Relaxed structures: Pnma GdAlO3(001) on Pnma GeS(001)

2 cells of GdAlO3(001) on 2 of GeS(001), with [010] along [010]; the film is strained by −0.4% and −2.7% in the plane and +1.1% along its normal. The learned potential PET-MAD placed the film on the substrate, for up to three pairs of terminations. DFT then relaxed up to 6 Å on each side of the interface, with the rest of the substrate held and the rest of the film rigid, and the same atoms of each slab alone.

The interface (28 Al, 28 Gd, 40 Ge, 84 O and 40 S atoms), relaxed in r2SCAN+rVV10:
220
Lattice="7.2042 0 0 0 10.5188 0 0 0 56" pbc="T T F"
Ge 2.708 0.469 7.183
Ge 6.31 0.469 7.183
S 0.908 1.477 8.453
S 4.51 1.477 8.453
S 2.705 8.924 8.467
S 6.307 8.924 8.467
Ge 0.899 3.919 8.942
Ge 4.501 3.919 8.942
Ge 0.903 9.251 10.062
Ge 4.505 9.251 10.062
S 2.7 3.632 10.52
S 6.302 3.632 10.52
S 0.902 6.888 10.645
S 4.505 6.888 10.645
Ge 2.708 1.262 11.249
Ge 6.31 1.262 11.249
Ge 2.705 6.58 12.238
Ge 6.307 6.58 12.238
S 0.909 1.608 12.836
S 4.511 1.608 12.836
S 2.702 8.924 12.945
S 6.304 8.924 12.945
Ge 0.9 3.96 13.493
Ge 4.503 3.96 13.493
Ge 0.9 9.219 14.54
Ge 4.503 9.219 14.54
S 2.702 3.664 15.089
S 6.304 3.664 15.089
S 0.9 6.854 15.149
S 4.503 6.854 15.149
Ge 2.702 1.299 15.698
Ge 6.304 1.299 15.698
Ge 2.702 6.559 16.745
Ge 6.304 6.559 16.745
S 0.9 1.595 17.293
S 4.503 1.595 17.293
S 2.702 8.924 17.354
S 6.304 8.924 17.354
Ge 0.9 3.96 17.903
Ge 4.503 3.96 17.903
Ge 0.9 9.219 18.949
Ge 4.503 9.219 18.949
S 2.702 3.664 19.498
S 6.304 3.664 19.498
S 0.9 6.854 19.559
S 4.503 6.854 19.559
Ge 2.702 1.299 20.107
Ge 6.304 1.299 20.107
Ge 2.702 6.559 21.154
Ge 6.304 6.559 21.154
S 0.9 1.595 21.703
S 4.503 1.595 21.703
S 2.702 8.924 21.763
S 6.304 8.924 21.763
Ge 0.9 3.96 22.312
Ge 4.503 3.96 22.312
Ge 0.9 9.219 23.359
Ge 4.503 9.219 23.359
S 2.702 3.665 23.935
S 6.304 3.664 23.935
S 0.901 6.836 24.017
S 4.504 6.841 23.969
Ge 2.711 1.291 24.5
Ge 6.296 1.291 24.5
Ge 2.719 6.602 25.59
Ge 6.288 6.6 25.591
S 2.711 9.039 26.001
S 6.297 9.037 26
S 0.902 1.564 26.117
S 4.503 1.583 26.137
Ge 0.901 9.964 27.315
Ge 4.505 9.97 27.33
Ge 0.908 4.287 28.099
Ge 4.51 4.455 28.195
S 0.906 6.731 28.287
S 4.51 6.873 28.473
Ge 2.61 7.853 29.54
Ge 6.409 7.851 29.542
S 2.671 3.938 29.702
S 6.349 3.935 29.7
O 2.597 6.812 31.104
O 6.423 6.808 31.106
O 2.701 1.282 31.207
O 6.316 1.28 31.21
Gd 4.509 2.526 31.535
O 4.511 5.057 31.776
O 4.51 9.774 31.767
Gd 0.906 2.373 31.903
Al 2.727 5.093 32.047
Al 6.295 5.091 32.05
O 0.909 10.037 32.249
Al 2.814 10.337 32.198
Al 6.206 10.335 32.201
O 0.909 4.903 32.257
Gd 4.511 7.471 32.368
Gd 0.907 7.743 32.366
O 2.972 3.473 33.138
O 6.048 3.469 33.131
O 2.834 8.719 33.339
O 6.185 8.716 33.333
O 2.921 6.09 33.622
O 6.104 6.087 33.629
O 2.948 0.715 33.755
O 6.081 0.713 33.763
O 0.91 2.228 34.241
O 0.908 7.409 34.52
Al 2.723 2.289 34.68
Al 6.301 2.292 34.687
Gd 4.514 4.683 34.661
Gd 0.914 5.032 34.701
Al 2.692 7.541 34.846
Gd 4.512 9.992 34.773
Gd 0.91 10.401 34.77
Al 6.331 7.544 34.854
O 4.51 2.402 35.14
O 4.51 7.622 35.083
O 6.606 3.796 35.843
O 2.42 3.781 35.863
O 6.6 9.04 35.933
O 2.431 9.024 35.952
O 2.399 1.159 36.259
O 6.617 1.175 36.277
O 2.438 6.393 36.283
O 6.574 6.414 36.308
O 4.519 5.015 36.983
O 4.519 10.274 36.983
Gd 4.497 2.049 37.436
Gd 0.916 2.511 37.367
Al 2.707 4.91 37.401
Al 6.309 4.91 37.401
Gd 4.497 7.308 37.436
Gd 0.916 7.771 37.367
Al 2.707 10.17 37.401
Al 6.309 10.169 37.401
O 0.896 4.805 37.82
O 0.896 10.065 37.82
O 5.991 3.357 38.505
O 5.991 8.616 38.505
O 3.003 3.432 38.554
O 3.003 8.692 38.554
O 5.992 0.727 38.934
O 3.002 0.802 38.885
O 5.992 5.986 38.934
O 3.002 6.062 38.885
O 0.896 2.179 39.619
O 0.896 7.438 39.619
Al 2.707 2.281 40.038
Al 6.309 2.28 40.039
Gd 4.499 4.679 40.003
Al 2.707 7.54 40.038
Al 6.309 7.54 40.039
Gd 4.499 9.938 40.003
Gd 0.917 5.142 40.071
Gd 0.917 10.401 40.071
O 4.519 2.383 40.456
O 4.519 7.643 40.456
O 6.626 3.834 41.141
O 6.626 9.093 41.141
O 2.412 3.758 41.19
O 2.412 9.018 41.19
O 2.411 1.129 41.521
O 2.411 6.388 41.521
O 6.627 1.203 41.569
O 6.627 6.463 41.569
O 4.519 5.015 42.255
O 4.519 10.274 42.255
Gd 0.916 2.511 42.639
Gd 0.916 7.771 42.639
Gd 4.497 2.049 42.709
Al 2.707 4.91 42.674
Al 6.309 4.91 42.673
Gd 4.497 7.308 42.709
Al 2.707 10.17 42.674
Al 6.309 10.169 42.673
O 0.896 4.805 43.092
O 0.896 10.065 43.092
O 3.017 3.387 43.773
O 6 3.371 43.752
O 3.017 8.646 43.773
O 6 8.63 43.752
O 3.023 0.77 44.173
O 5.982 0.757 44.193
O 3.023 6.03 44.173
O 5.982 6.016 44.193
O 0.904 2.15 44.858
O 0.904 7.409 44.858
Al 2.696 2.279 45.307
Al 6.314 2.277 45.299
Gd 4.503 4.701 45.278
Gd 0.9 5.159 45.306
Al 2.696 7.539 45.307
Al 6.314 7.537 45.299
Gd 4.503 9.96 45.278
Gd 0.9 10.419 45.306
O 4.505 2.425 45.738
O 4.505 7.685 45.738
O 2.412 3.833 46.31
O 6.586 3.84 46.3
O 2.412 9.092 46.31
O 6.586 9.099 46.3
O 2.463 1.108 46.815
O 6.552 1.114 46.823
O 2.463 6.367 46.815
O 6.552 6.373 46.823
Gd 4.513 2.138 47.937
Al 2.629 4.695 47.88
Al 6.39 4.698 47.877
O 4.507 5.078 47.861
Gd 4.513 7.397 47.937
Al 2.629 9.954 47.88
Al 6.39 9.958 47.877
O 4.507 10.337 47.861
Gd 0.91 2.16 48.163
Gd 0.91 7.42 48.163
O 0.909 5.139 48.477
O 0.909 10.399 48.477
O 2.782 3.134 48.825
O 6.242 3.138 48.821
O 2.782 8.393 48.825
O 6.242 8.398 48.821

The strained slab of Pnma GdAlO3(001) alone (28 Al, 28 Gd and 84 O atoms), relaxed in r2SCAN+rVV10:
140
Lattice="7.2042 0 0 0 10.5188 0 0 0 30.72" pbc="T T F"
O 2.648 1.433 6.495
O 6.365 1.429 6.5
O 2.648 6.692 6.495
O 6.365 6.688 6.5
O 4.508 4.68 6.932
O 4.508 9.939 6.932
Gd 4.506 2.362 7.311
Gd 4.506 7.621 7.311
Gd 0.904 2.42 7.406
Gd 0.904 7.679 7.406
O 0.909 4.796 7.471
Al 2.786 5.149 7.455
Al 6.233 5.145 7.46
O 0.908 10.056 7.471
Al 2.786 10.408 7.455
Al 6.233 10.405 7.46
O 2.894 3.543 8.599
O 6.123 3.536 8.589
O 2.894 8.802 8.599
O 6.123 8.795 8.589
O 3.012 0.826 8.987
O 6.023 0.818 8.999
O 3.012 6.085 8.987
O 6.023 6.077 8.999
O 0.91 2.163 9.661
O 0.91 7.423 9.661
Gd 0.913 5.078 10.037
Gd 0.913 10.337 10.037
Al 2.709 2.309 10.08
Al 6.315 2.311 10.088
Gd 4.513 4.736 10.069
Al 2.709 7.569 10.08
Al 6.316 7.571 10.088
Gd 4.513 9.995 10.069
O 4.511 2.427 10.474
O 4.511 7.687 10.474
O 2.403 3.788 11.235
O 6.627 3.803 11.216
O 2.403 9.048 11.235
O 6.627 9.062 11.216
O 2.416 1.155 11.576
O 6.6 1.174 11.598
O 2.416 6.414 11.576
O 6.6 6.433 11.598
O 4.519 5.029 12.306
O 4.519 10.289 12.306
Gd 0.917 2.526 12.69
Al 2.707 4.925 12.724
Al 6.31 4.925 12.723
Gd 0.917 7.785 12.69
Al 2.707 10.184 12.724
Al 6.31 10.184 12.723
Gd 4.497 2.063 12.759
Gd 4.497 7.323 12.759
O 0.896 4.82 13.142
O 0.896 10.079 13.142
O 5.991 3.371 13.828
O 5.991 8.631 13.828
O 3.004 3.447 13.877
O 3.004 8.706 13.877
O 3.002 0.817 14.208
O 3.002 6.076 14.208
O 5.992 0.741 14.257
O 5.992 6.001 14.257
O 0.896 2.193 14.942
O 0.896 7.453 14.942
Gd 4.499 4.693 15.325
Gd 4.499 9.953 15.325
Al 2.707 2.296 15.361
Al 6.309 2.295 15.361
Gd 0.918 5.156 15.394
Al 2.707 7.555 15.361
Al 6.309 7.554 15.361
Gd 0.918 10.416 15.394
O 4.519 2.398 15.779
O 4.519 7.657 15.779
O 2.412 3.773 16.513
O 6.627 3.848 16.464
O 2.412 9.033 16.513
O 6.627 9.108 16.464
O 2.411 1.144 16.844
O 2.411 6.403 16.844
O 6.627 1.218 16.892
O 6.627 6.477 16.892
O 4.519 5.029 17.578
O 4.519 10.289 17.578
Gd 4.497 2.063 18.031
Gd 0.917 2.526 17.962
Al 2.707 4.925 17.996
Al 6.31 4.925 17.995
Gd 4.497 7.323 18.031
Gd 0.917 7.785 17.962
Al 2.707 10.184 17.996
Al 6.31 10.184 17.995
O 0.896 4.82 18.415
O 0.896 10.079 18.415
O 3.017 3.402 19.096
O 6 3.385 19.075
O 6 8.645 19.075
O 3.017 8.661 19.096
O 3.024 0.785 19.496
O 5.982 0.771 19.515
O 3.024 6.045 19.496
O 5.982 6.031 19.515
O 0.905 2.165 20.18
O 0.905 7.424 20.18
Al 2.696 2.294 20.63
Al 6.314 2.292 20.622
Gd 4.503 4.715 20.6
Gd 0.9 5.174 20.629
Al 2.696 7.554 20.63
Al 6.314 7.552 20.622
Gd 4.503 9.975 20.6
Gd 0.9 10.434 20.629
O 4.505 2.44 21.061
O 4.505 7.699 21.061
O 2.413 3.848 21.633
O 6.586 3.854 21.623
O 2.413 9.107 21.633
O 6.586 9.114 21.623
O 2.464 1.122 22.138
O 6.552 1.129 22.146
O 2.464 6.382 22.138
O 6.552 6.388 22.146
Al 2.629 4.709 23.202
Al 6.391 4.713 23.2
O 4.508 5.093 23.184
Al 2.629 9.969 23.202
Al 6.391 9.972 23.2
O 4.508 10.352 23.184
Gd 4.513 2.153 23.26
Gd 4.513 7.412 23.26
Gd 0.91 2.175 23.485
Gd 0.91 7.434 23.485
O 0.909 5.154 23.8
O 0.909 10.413 23.8
O 2.782 3.149 24.148
O 6.243 3.153 24.144
O 2.782 8.408 24.148
O 6.243 8.412 24.144

The strained slab of Pnma GdAlO3(001) alone (28 Al, 28 Gd and 84 O atoms), relaxed in r2SCAN+rVV10:
140
Lattice="7.2042 0 0 0 10.5188 0 0 0 32" pbc="T T F"
O 6.214 2.05 7.042
O 6.214 7.309 7.042
O 2.753 3.755 7.085
O 2.752 9.014 7.085
O 0.852 0.17 7.656
O 0.852 5.429 7.656
Al 6.34 0.516 8.048
Gd 0.843 2.941 7.97
Al 6.34 5.775 8.048
Gd 0.843 8.2 7.97
Al 2.621 0.015 8.087
Gd 4.452 2.85 8.083
Al 2.621 5.274 8.087
Gd 4.452 8.109 8.083
O 4.499 0.237 8.159
O 4.499 5.497 8.159
O 2.472 1.673 9.098
O 2.472 6.933 9.098
O 6.492 4.158 9.295
O 6.493 9.417 9.295
O 6.529 1.479 9.532
O 6.53 6.738 9.532
O 2.488 4.365 9.662
O 2.488 9.624 9.662
O 4.487 2.921 10.359
O 4.486 8.181 10.359
Gd 4.545 0.096 10.666
Gd 0.902 0.34 10.696
Al 6.291 2.835 10.729
Al 2.698 2.852 10.74
Gd 4.545 5.355 10.667
Gd 0.902 5.599 10.696
Al 2.698 8.112 10.74
Al 6.291 8.094 10.729
O 0.899 2.806 11.089
O 0.899 8.066 11.09
O 2.97 1.327 11.816
O 2.97 6.586 11.816
O 5.984 1.445 11.979
O 5.984 6.704 11.979
O 6.017 4.093 12.119
O 6.017 9.352 12.119
O 2.974 3.973 12.265
O 2.974 9.232 12.265
O 0.9 0.139 12.946
O 0.9 5.399 12.946
Gd 4.502 2.643 13.33
Gd 4.502 7.902 13.33
Al 2.691 0.244 13.364
Al 6.293 0.244 13.364
Gd 0.879 3.105 13.399
Al 2.691 5.503 13.364
Al 6.293 5.503 13.364
Gd 0.879 8.365 13.399
O 4.482 0.349 13.783
O 4.482 5.608 13.783
O 6.589 1.722 14.517
O 2.373 1.797 14.468
O 6.589 6.981 14.517
O 2.373 7.057 14.468
O 6.588 4.352 14.848
O 6.588 9.611 14.848
O 2.374 4.427 14.897
O 2.374 9.687 14.897
O 4.482 2.975 15.582
O 4.482 8.235 15.582
Gd 4.503 0.012 16.034
Gd 0.88 0.475 15.966
Al 2.691 2.874 16.002
Al 6.293 2.873 16.001
Gd 4.503 5.272 16.034
Gd 0.88 5.735 15.966
Al 2.691 8.133 16.002
Al 6.293 8.132 16.001
O 0.9 2.771 16.419
O 0.9 8.03 16.419
O 3.008 1.32 17.104
O 3.008 6.58 17.104
O 5.998 1.395 17.153
O 5.998 6.655 17.153
O 3.009 3.951 17.532
O 5.997 4.025 17.484
O 3.009 9.21 17.532
O 5.997 9.284 17.484
O 0.9 0.139 18.218
O 0.9 5.399 18.218
Al 2.691 0.244 18.636
Al 6.293 0.244 18.637
Gd 4.502 2.643 18.602
Al 2.691 5.503 18.636
Al 6.293 5.503 18.637
Gd 4.502 7.902 18.602
Gd 0.879 3.105 18.672
Gd 0.879 8.365 18.672
O 4.482 0.349 19.055
O 4.482 5.608 19.055
O 2.377 1.8 19.7
O 2.377 7.059 19.7
O 6.6 1.706 19.808
O 6.6 6.965 19.808
O 6.627 4.341 20.057
O 6.627 9.6 20.057
O 2.394 4.435 20.2
O 2.394 9.695 20.2
O 4.476 2.954 20.816
O 4.476 8.213 20.816
Al 2.692 2.882 21.246
Al 6.289 2.883 21.248
Al 2.692 8.141 21.246
Al 6.289 8.143 21.248
Gd 4.493 0.067 21.282
Gd 0.857 0.45 21.276
Gd 4.493 5.326 21.282
Gd 0.857 5.709 21.276
O 0.901 2.797 21.673
O 0.901 8.057 21.673
O 2.927 1.323 22.271
O 2.927 6.582 22.271
O 6.061 1.472 22.55
O 5.941 4.141 22.501
O 6.061 6.731 22.55
O 5.941 9.4 22.501
O 2.979 4.018 22.926
O 2.979 9.277 22.926
O 0.886 0.165 23.766
O 0.886 5.425 23.766
Al 2.786 0.434 23.864
Gd 0.991 2.943 23.906
Al 6.243 5.174 23.909
Al 2.786 5.693 23.864
Gd 0.991 8.203 23.906
Al 6.243 10.434 23.909
Gd 4.592 2.707 23.995
Gd 4.592 7.966 23.995
O 4.569 0.371 24.359
O 4.569 5.631 24.359
O 2.618 1.964 24.849
O 2.618 7.223 24.849
O 6.387 3.612 24.924
O 6.387 8.872 24.924
